Relaxed structures from a DFT study of ZnMe2 adsorbed on α-quartz SiO2(0001) with 9.7 geminal silanols per nm²

They can include metastable forms and reference structures, such as a clean host or a free molecule. Learned potentials proposed many of the starting structures, and made any amorphous part.

A slab (C2H34O84Si35Zn), relaxed in r2SCAN+rVV10 with the first 56 atoms held:
156
Lattice="12.8783 0 0 -6.4392 11.153 0 0 0 30" pbc="T T F"
O 4.898 0.035 5
H 0.004 0.703 5.009
O 0.299 1.628 5
H 8.283 2.296 5.009
O 8.578 3.221 5
H 3.683 3.89 5.009
O 3.978 4.815 5
H -0.916 5.483 5.009
O -0.621 6.408 5
H 7.363 7.076 5.009
O 7.658 8.001 5
H 2.764 8.669 5.009
O 3.058 9.595 5
H -1.836 10.263 5.009
H 6.634 0.006 5.192
H 2.035 1.599 5.192
H 10.314 3.192 5.192
H 5.714 4.786 5.192
H 1.115 6.379 5.192
H -3.485 7.972 5.192
H 4.794 9.565 5.192
O 7.541 0.274 5.441
O 2.942 1.867 5.441
O -1.658 3.46 5.441
O 6.621 5.053 5.441
O 2.022 6.647 5.441
O -2.578 8.24 5.441
O 5.701 9.833 5.441
Si 4.106 0.968 6.098
Si -0.493 2.562 6.098
Si 7.786 4.155 6.098
Si 3.187 5.748 6.098
Si -1.413 7.341 6.098
Si 6.866 8.935 6.098
Si 2.267 10.528 6.098
O 9.677 0.513 6.697
O 5.077 2.107 6.697
O 0.478 3.7 6.697
O 8.757 5.293 6.697
O 4.157 6.887 6.697
O -0.442 8.48 6.697
O -5.042 10.073 6.697
O -0.869 1.538 7.291
O 7.41 3.131 7.291
O 2.81 4.724 7.291
O -1.789 6.317 7.291
O 6.49 7.911 7.291
O 1.891 9.504 7.291
O -2.709 11.097 7.291
Si 10.744 0.739 7.89
Si 6.144 2.333 7.89
Si 1.545 3.926 7.89
Si -3.054 5.519 7.89
Si 5.224 7.113 7.89
Si 0.625 8.706 7.89
Si -3.974 10.299 7.89
O 6.618 0.914 8.486
O 2.017 2.506 8.487
O 10.295 4.097 8.481
O 5.699 5.693 8.483
O 1.098 7.287 8.486
O -3.502 8.878 8.483
O 4.777 10.472 8.485
O 10.06 1.572 9.093
O 5.467 3.169 9.096
O 0.868 4.762 9.095
O 9.147 6.353 9.096
O 4.546 7.947 9.096
O -0.053 9.543 9.095
O -4.651 11.132 9.096
Si 1.745 1.473 9.699
Si 10.018 3.066 9.694
Si 5.43 4.664 9.699
Si 0.83 6.256 9.7
Si -3.771 7.848 9.699
Si 4.507 9.441 9.7
Si -0.089 11.037 9.702
O 4.899 0.099 10.38
O 0.287 1.674 10.365
O 8.567 3.277 10.369
O 3.979 4.875 10.376
O -0.621 6.463 10.378
O 7.656 8.056 10.376
O 3.057 9.65 10.379
O 7.494 0.119 10.82
O 2.883 1.71 10.823
O -1.719 3.301 10.814
O 6.572 4.903 10.819
O 1.974 6.495 10.818
O -2.627 8.087 10.816
O 5.652 9.678 10.817
Si 4.186 1.036 11.49
Si -0.42 2.617 11.472
Si 7.868 4.218 11.484
Si 3.27 5.812 11.487
Si -1.329 7.407 11.484
Si 6.949 8.998 11.485
Si 2.351 10.591 11.49
O 9.861 0.531 11.996
O 5.244 2.139 12.001
O 0.653 3.718 11.959
O 8.945 5.306 11.988
O 4.336 6.901 12.01
O -0.26 8.503 11.988
O -4.861 10.095 11.988
O 3.738 0.202 12.8
O -0.857 1.799 12.794
O 7.42 3.386 12.795
O 2.809 4.97 12.789
O -1.78 6.581 12.798
O 6.5 8.171 12.798
O 1.899 9.762 12.801
Si 10.773 0.893 13.289
Si 6.17 2.485 13.288
Si 1.553 4.07 13.256
Si -3.026 5.669 13.283
Si 5.256 7.265 13.297
Si 0.649 8.857 13.284
Si -3.953 10.451 13.284
O 6.91 1.228 13.985
O 2.265 2.819 14
O -2.273 4.423 13.991
O 6.01 6.019 14
O 1.385 7.603 13.995
O -3.219 9.2 13.999
O 5.078 10.798 13.998
H 6.499 0.363 14.181
H 1.858 1.938 14.153
H 10.199 3.556 14.193
H 5.594 5.165 14.233
H 0.965 6.744 14.191
H -3.627 8.331 14.185
H 4.669 9.932 14.198
H 0.615 0.009 14.313
O 1.568 0.208 14.287
H 8.898 1.6 14.29
O 9.851 1.797 14.291
H 4.318 3.207 14.338
O 5.272 3.387 14.314
H -0.342 4.753 14.251
O 0.614 4.957 14.269
H 7.971 6.363 14.288
O 8.925 6.561 14.292
H 3.392 7.958 14.333
O 4.341 8.17 14.305
H -1.23 9.557 14.287
O -0.276 9.753 14.293
H 3.268 5.475 15.502
H -0.373 2.506 15.772
Zn 1.67 3.8 16.534
C 3.145 5.041 16.5
C 0.23 2.53 16.686
H 4.091 4.565 16.77
H 0.612 1.519 16.852
H 2.989 5.872 17.192
H -0.447 2.763 17.511

A slab (C2H34O84Si35Zn), relaxed in r2SCAN+rVV10 with the first 56 atoms held:
156
Lattice="12.8783 0 0 -6.4392 11.153 0 0 0 30" pbc="T T F"
O 4.898 0.035 5
H 0.004 0.703 5.009
O 0.299 1.628 5
H 8.283 2.296 5.009
O 8.578 3.221 5
H 3.683 3.89 5.009
O 3.978 4.815 5
H -0.916 5.483 5.009
O -0.621 6.408 5
H 7.363 7.076 5.009
O 7.658 8.001 5
H 2.764 8.669 5.009
O 3.058 9.595 5
H -1.836 10.263 5.009
H 6.634 0.006 5.192
H 2.035 1.599 5.192
H 10.314 3.192 5.192
H 5.714 4.786 5.192
H 1.115 6.379 5.192
H -3.485 7.972 5.192
H 4.794 9.565 5.192
O 7.541 0.274 5.441
O 2.942 1.867 5.441
O -1.658 3.46 5.441
O 6.621 5.053 5.441
O 2.022 6.647 5.441
O -2.578 8.24 5.441
O 5.701 9.833 5.441
Si 4.106 0.968 6.098
Si -0.493 2.562 6.098
Si 7.786 4.155 6.098
Si 3.187 5.748 6.098
Si -1.413 7.341 6.098
Si 6.866 8.935 6.098
Si 2.267 10.528 6.098
O 9.677 0.513 6.697
O 5.077 2.107 6.697
O 0.478 3.7 6.697
O 8.757 5.293 6.697
O 4.157 6.887 6.697
O -0.442 8.48 6.697
O -5.042 10.073 6.697
O -0.869 1.538 7.291
O 7.41 3.131 7.291
O 2.81 4.724 7.291
O -1.789 6.317 7.291
O 6.49 7.911 7.291
O 1.891 9.504 7.291
O -2.709 11.097 7.291
Si 10.744 0.739 7.89
Si 6.144 2.333 7.89
Si 1.545 3.926 7.89
Si -3.054 5.519 7.89
Si 5.224 7.113 7.89
Si 0.625 8.706 7.89
Si -3.974 10.299 7.89
O 6.615 0.911 8.482
O 2.02 2.506 8.484
O 10.297 4.1 8.486
O 5.696 5.692 8.483
O 1.097 7.286 8.485
O -3.501 8.88 8.486
O 4.778 10.473 8.487
O 10.067 1.575 9.095
O 5.467 3.167 9.096
O 0.867 4.76 9.096
O 9.146 6.356 9.095
O 4.547 7.946 9.096
O -0.059 9.539 9.093
O -4.651 11.135 9.096
Si 1.751 1.477 9.7
Si 10.029 3.069 9.7
Si 5.428 4.662 9.699
Si 0.828 6.255 9.7
Si -3.769 7.85 9.702
Si 4.505 9.44 9.699
Si -0.101 11.033 9.694
O 4.887 0.09 10.369
O 0.299 1.688 10.375
O 8.578 3.276 10.378
O 3.977 4.87 10.376
O -0.623 6.463 10.379
O 7.659 8.065 10.38
O 3.046 9.641 10.364
O 7.479 0.114 10.814
O 2.892 1.716 10.819
O -1.705 3.308 10.818
O 6.573 4.901 10.815
O 1.972 6.492 10.817
O -2.625 8.085 10.82
O 5.643 9.677 10.824
Si 4.188 1.031 11.484
Si -0.409 2.625 11.487
Si 7.87 4.221 11.484
Si 3.269 5.811 11.485
Si -1.328 7.404 11.49
Si 6.946 9.002 11.49
Si 2.339 10.583 11.471
O 9.851 0.532 11.957
O 5.265 2.12 11.988
O 0.656 3.713 12.01
O 8.939 5.316 11.989
O 4.337 6.908 11.988
O -0.257 8.498 11.995
O -4.875 10.105 12.002
O 3.741 0.2 12.795
O -0.871 1.782 12.788
O 7.418 3.395 12.798
O 2.821 4.984 12.798
O -1.78 6.575 12.802
O 6.497 8.168 12.8
O 1.903 9.765 12.794
Si 10.75 0.883 13.255
Si 6.172 2.483 13.283
Si 1.577 4.077 13.297
Si -3.03 5.67 13.285
Si 5.245 7.265 13.284
Si 0.655 8.859 13.288
Si -3.948 10.451 13.288
O 6.926 1.237 13.991
O 2.331 2.831 14
O -2.293 4.417 13.996
O 5.978 6.014 14
O 1.399 7.611 13.998
O -3.207 9.194 13.985
O 5.022 10.785 14
H 6.52 0.369 14.193
H 8.855 1.567 14.248
H 1.915 1.978 14.234
H 10.165 3.558 14.192
H 5.57 5.145 14.185
H 0.99 6.745 14.197
H -3.619 8.329 14.181
H 4.615 9.904 14.153
H 0.639 0.02 14.339
O 1.593 0.199 14.315
O 9.811 1.771 14.267
H 4.291 3.176 14.288
O 5.245 3.374 14.292
H -0.286 4.769 14.336
O 0.663 4.982 14.306
H 7.97 6.37 14.288
O 8.923 6.566 14.294
H 3.373 7.976 14.312
O 4.326 8.175 14.286
H -1.22 9.566 14.289
O -0.267 9.763 14.291
H -0.402 2.277 15.49
H 2.386 10.479 15.783
Zn 10.875 0.612 16.533
C -0.54 1.867 16.496
C 3.003 10.488 16.687
H 0.407 1.412 16.797
H 3.391 9.476 16.829
H -0.721 2.714 17.162
H 2.338 10.704 17.527

A slab (C2H34O84Si35Zn), relaxed in r2SCAN+rVV10 with the first 56 atoms held:
156
Lattice="12.8783 0 0 -6.4392 11.153 0 0 0 30" pbc="T T F"
O 4.898 0.035 5
H 0.004 0.703 5.009
O 0.299 1.628 5
H 8.283 2.296 5.009
O 8.578 3.221 5
H 3.683 3.89 5.009
O 3.978 4.815 5
H -0.916 5.483 5.009
O -0.621 6.408 5
H 7.363 7.076 5.009
O 7.658 8.001 5
H 2.764 8.669 5.009
O 3.058 9.595 5
H -1.836 10.263 5.009
H 6.634 0.006 5.192
H 2.035 1.599 5.192
H 10.314 3.192 5.192
H 5.714 4.786 5.192
H 1.115 6.379 5.192
H -3.485 7.972 5.192
H 4.794 9.565 5.192
O 7.541 0.274 5.441
O 2.942 1.867 5.441
O -1.658 3.46 5.441
O 6.621 5.053 5.441
O 2.022 6.647 5.441
O -2.578 8.24 5.441
O 5.701 9.833 5.441
Si 4.106 0.968 6.098
Si -0.493 2.562 6.098
Si 7.786 4.155 6.098
Si 3.187 5.748 6.098
Si -1.413 7.341 6.098
Si 6.866 8.935 6.098
Si 2.267 10.528 6.098
O 9.677 0.513 6.697
O 5.077 2.107 6.697
O 0.478 3.7 6.697
O 8.757 5.293 6.697
O 4.157 6.887 6.697
O -0.442 8.48 6.697
O -5.042 10.073 6.697
O -0.869 1.538 7.291
O 7.41 3.131 7.291
O 2.81 4.724 7.291
O -1.789 6.317 7.291
O 6.49 7.911 7.291
O 1.891 9.504 7.291
O -2.709 11.097 7.291
Si 10.744 0.739 7.89
Si 6.144 2.333 7.89
Si 1.545 3.926 7.89
Si -3.054 5.519 7.89
Si 5.224 7.113 7.89
Si 0.625 8.706 7.89
Si -3.974 10.299 7.89
O 6.619 0.913 8.484
O 2.018 2.507 8.486
O 10.297 4.098 8.483
O 5.696 5.693 8.485
O 1.098 7.287 8.486
O -3.502 8.879 8.487
O 4.776 10.47 8.482
O 10.067 1.573 9.096
O 5.466 3.167 9.097
O 0.867 4.763 9.095
O 9.148 6.352 9.096
O 4.541 7.945 9.093
O -0.052 9.542 9.096
O -4.651 11.136 9.095
Si 1.751 1.476 9.701
Si 10.029 3.068 9.699
Si 5.428 4.662 9.7
Si 0.831 6.257 9.702
Si -3.773 7.846 9.699
Si 4.499 9.44 9.694
Si -0.088 11.037 9.7
O 4.899 0.096 10.375
O 0.3 1.683 10.379
O 8.578 3.277 10.376
O 3.978 4.87 10.38
O -0.619 6.472 10.382
O 7.647 8.047 10.366
O 3.048 9.65 10.369
O 7.492 0.123 10.819
O 2.895 1.716 10.818
O -1.705 3.307 10.816
O 6.573 4.899 10.816
O 1.975 6.492 10.82
O -2.635 8.084 10.823
O 5.641 9.674 10.814
Si 4.191 1.032 11.487
Si -0.409 2.627 11.485
Si 7.87 4.219 11.484
Si 3.272 5.811 11.49
Si -1.333 7.41 11.49
Si 6.939 8.99 11.473
Si 2.349 10.591 11.485
O 9.864 0.527 11.989
O 5.256 2.12 12.012
O 0.661 3.722 11.99
O 8.938 5.316 11.988
O 4.342 6.905 11.996
O -0.275 8.513 12.002
O -4.866 10.091 11.959
O 3.729 0.188 12.787
O -0.861 1.802 12.799
O 7.421 3.391 12.797
O 2.82 4.982 12.802
O -1.782 6.577 12.801
O 6.502 8.172 12.795
O 1.902 9.76 12.796
Si 10.771 0.891 13.284
Si 6.178 2.485 13.297
Si 1.57 4.077 13.286
Si -3.034 5.673 13.284
Si 5.255 7.266 13.289
Si 0.652 8.858 13.289
Si -3.967 10.444 13.257
O 6.934 1.239 13.999
O 2.307 2.824 13.998
O -2.3 4.422 14
O 5.998 6.018 13.999
O 1.393 7.601 13.986
O -3.256 9.195 14.005
O 5.085 10.797 13.993
H 6.517 0.387 14.235
H 1.887 1.965 14.193
H 10.17 3.553 14.186
H 5.59 5.151 14.197
H 0.981 6.736 14.182
H -3.662 8.314 14.16
H 4.679 9.93 14.193
O 1.533 0.18 14.268
H 8.89 1.585 14.288
O 9.844 1.782 14.292
H 4.317 3.175 14.341
O 5.265 3.391 14.306
H -0.309 4.777 14.288
O 0.644 4.973 14.294
H 7.972 6.382 14.311
O 8.925 6.582 14.287
H 3.379 7.972 14.291
O 4.332 8.17 14.293
H -1.2 9.582 14.339
O -0.246 9.759 14.316
H -5.862 11.129 14.25
H 4.221 0.707 15.439
H 7.001 8.927 15.87
C 4.089 0.33 16.458
Zn -3.804 10.22 16.544
C 7.654 8.936 16.75
H -1.399 11.046 16.772
H 8.052 7.926 16.872
H 3.903 1.198 17.096
H 7.023 9.146 17.616

A slab (C2H34O84Si35Zn), relaxed in r2SCAN+rVV10 with the first 56 atoms held:
156
Lattice="12.8783 0 0 -6.4392 11.153 0 0 0 30" pbc="T T F"
O 4.898 0.035 5
H 0.004 0.703 5.009
O 0.299 1.628 5
H 8.283 2.296 5.009
O 8.578 3.221 5
H 3.683 3.89 5.009
O 3.978 4.815 5
H -0.916 5.483 5.009
O -0.621 6.408 5
H 7.363 7.076 5.009
O 7.658 8.001 5
H 2.764 8.669 5.009
O 3.058 9.595 5
H -1.836 10.263 5.009
H 6.634 0.006 5.192
H 2.035 1.599 5.192
H 10.314 3.192 5.192
H 5.714 4.786 5.192
H 1.115 6.379 5.192
H -3.485 7.972 5.192
H 4.794 9.565 5.192
O 7.541 0.274 5.441
O 2.942 1.867 5.441
O -1.658 3.46 5.441
O 6.621 5.053 5.441
O 2.022 6.647 5.441
O -2.578 8.24 5.441
O 5.701 9.833 5.441
Si 4.106 0.968 6.098
Si -0.493 2.562 6.098
Si 7.786 4.155 6.098
Si 3.187 5.748 6.098
Si -1.413 7.341 6.098
Si 6.866 8.935 6.098
Si 2.267 10.528 6.098
O 9.677 0.513 6.697
O 5.077 2.107 6.697
O 0.478 3.7 6.697
O 8.757 5.293 6.697
O 4.157 6.887 6.697
O -0.442 8.48 6.697
O -5.042 10.073 6.697
O -0.869 1.538 7.291
O 7.41 3.131 7.291
O 2.81 4.724 7.291
O -1.789 6.317 7.291
O 6.49 7.911 7.291
O 1.891 9.504 7.291
O -2.709 11.097 7.291
Si 10.744 0.739 7.89
Si 6.144 2.333 7.89
Si 1.545 3.926 7.89
Si -3.054 5.519 7.89
Si 5.224 7.113 7.89
Si 0.625 8.706 7.89
Si -3.974 10.299 7.89
O 6.617 0.913 8.485
O 2.016 2.506 8.487
O 10.297 4.099 8.483
O 5.696 5.693 8.485
O 1.101 7.288 8.487
O -3.503 8.876 8.48
O 4.777 10.473 8.486
O 10.062 1.573 9.094
O 5.468 3.169 9.097
O 0.867 4.763 9.095
O 9.143 6.351 9.094
O 4.547 7.947 9.097
O -0.055 9.543 9.094
O -4.649 11.131 9.097
Si 1.747 1.473 9.7
Si 10.024 3.068 9.697
Si 5.431 4.663 9.701
Si 0.831 6.256 9.701
Si -3.778 7.847 9.694
Si 4.507 9.442 9.701
Si -0.092 11.037 9.7
O 4.898 0.099 10.38
O 0.289 1.669 10.367
O 8.574 3.279 10.375
O 3.981 4.872 10.381
O -0.622 6.469 10.375
O 7.647 8.056 10.367
O 3.056 9.648 10.378
O 7.493 0.12 10.817
O 2.886 1.712 10.822
O -1.71 3.301 10.814
O 6.576 4.905 10.817
O 1.973 6.491 10.822
O -2.638 8.084 10.814
O 5.649 9.68 10.82
Si 4.187 1.036 11.491
Si -0.414 2.614 11.475
Si 7.872 4.222 11.487
Si 3.268 5.807 11.493
Si -1.335 7.414 11.478
Si 6.949 8.997 11.482
Si 2.349 10.591 11.487
O 9.859 0.531 11.993
O 5.248 2.137 12.002
O 0.664 3.705 11.968
O 8.947 5.313 11.991
O 4.333 6.897 12.015
O -0.277 8.525 11.972
O -4.855 10.087 11.985
O 3.737 0.202 12.8
O -0.858 1.794 12.795
O 7.42 3.392 12.797
O 2.807 4.967 12.795
O -1.773 6.585 12.796
O 6.503 8.167 12.794
O 1.895 9.763 12.8
Si 10.771 0.89 13.285
Si 6.172 2.489 13.289
Si 1.565 4.05 13.27
Si -3.019 5.674 13.284
Si 5.262 7.259 13.295
Si 0.635 8.866 13.268
Si -3.947 10.443 13.283
O 6.917 1.233 13.986
O 2.293 2.807 13.998
O -2.264 4.42 13.979
O 6.016 6.014 13.998
O 1.348 7.584 13.957
O -3.202 9.195 13.993
O 5.073 10.796 13.999
H 0.909 6.717 14.053
H 6.503 0.369 14.185
H 1.887 1.935 14.18
H 10.202 3.556 14.179
H -0.353 4.75 14.236
H 5.6 5.16 14.233
H -3.61 8.33 14.198
H 4.667 9.926 14.189
O 1.561 0.182 14.291
H 8.896 1.602 14.287
O 9.851 1.794 14.291
H 4.316 3.199 14.344
O 5.269 3.387 14.314
O 0.606 4.94 14.265
H 7.981 6.362 14.294
O 8.934 6.56 14.298
H 3.409 7.942 14.349
O 4.352 8.169 14.307
H -1.226 9.555 14.31
O -0.274 9.76 14.292
H -5.831 11.136 14.284
H 3.378 5.542 15.368
H -0.93 7.177 15.989
C 3.075 5.506 16.419
Zn 1.22 5.997 16.586
H 3.247 4.485 16.771
H -1.279 5.66 16.818
C -0.614 6.529 16.814
H 3.746 6.165 16.974
H -0.786 7.08 17.74
